Relaxed structures: Fm-3m Ir(100) on P-4m2 CdZnTe2(001) [zincblende (100)]

5 cells of Ir(100) on 2 of CdZnTe2(001), with [031] along [110]; the film is strained by +3.4% and +3.4% in the plane and −2.4% along its normal. The learned potential PET-MAD placed the film on the substrate, for up to three pairs of terminations. DFT then relaxed up to 6 Å on each side of the interface, with the rest of the substrate held and the rest of the film rigid, and the same atoms of each slab alone.

The strained slab of Fm-3m Ir(100) alone (Ir35), relaxed in r2SCAN+rVV10:
35
Lattice="4.4305 4.4305 0 -4.4305 4.4305 0 0 0 25.6" pbc="T T F"
Ir 1.227 1.528 7.299
Ir -1.432 2.414 7.299
Ir 2.112 4.186 7.299
Ir -0.546 5.072 7.299
Ir 0.34 7.731 7.299
Ir -0.545 0.641 9.041
Ir 0.34 3.301 9.041
Ir -2.318 4.186 9.041
Ir 1.226 5.958 9.041
Ir -1.431 6.845 9.041
Ir 1.227 1.528 10.932
Ir -1.432 2.414 10.932
Ir 2.113 4.186 10.932
Ir -0.545 5.073 10.932
Ir 0.34 7.731 10.932
Ir -0.546 0.642 12.799
Ir 0.34 3.301 12.799
Ir -2.318 4.187 12.799
Ir 1.226 5.959 12.799
Ir -1.432 6.845 12.799
Ir 1.226 1.528 14.683
Ir -1.432 2.414 14.683
Ir 2.112 4.186 14.683
Ir -0.546 5.072 14.683
Ir 0.34 7.73 14.683
Ir -0.545 0.639 16.57
Ir 0.341 3.297 16.57
Ir -2.317 4.183 16.57
Ir 1.227 5.955 16.57
Ir -1.431 6.842 16.57
Ir 1.23 1.524 18.322
Ir -1.429 2.41 18.322
Ir 2.116 4.182 18.322
Ir -0.542 5.068 18.322
Ir 0.344 7.727 18.322
